Relaxed crystal structures

Tm5Cd3 (P4/mmm), relaxed in r2SCAN:
{"group": "P4/mmm", "cell": {"a": 3.643, "c": 15.914}, "sites": [["Tm", "1a", 0, 0, 0], ["Tm", "2g", 0, 0, 0.2347], ["Tm", "2h", 0.5, 0.5, 0.3813], ["Cd", "1b", 0, 0, 0.5], ["Cd", "2h", 0.5, 0.5, 0.1188]]}

Ca2Au6Ge3 (R-3c), relaxed in r2SCAN:
{"group": "R-3c", "cell": {"a": 8.393, "c": 21.844}, "sites": [["Ca", "12c", 0, 0, 0.0889], ["Au", "36f", 0.3398, -0.0031, 0.1492], ["Ge", "18e", 0.19, 0, 0.25]]}

Tm5Cd3 (P63/mcm), relaxed in r2SCAN:
{"group": "P6_3/mcm", "cell": {"a": 9.025, "c": 6.034}, "sites": [["Tm", "4d", "1/3", "2/3", 0], ["Tm", "6g", 0.2367, 0, 0.25], ["Cd", "6g", 0.5976, 0, 0.25]]}
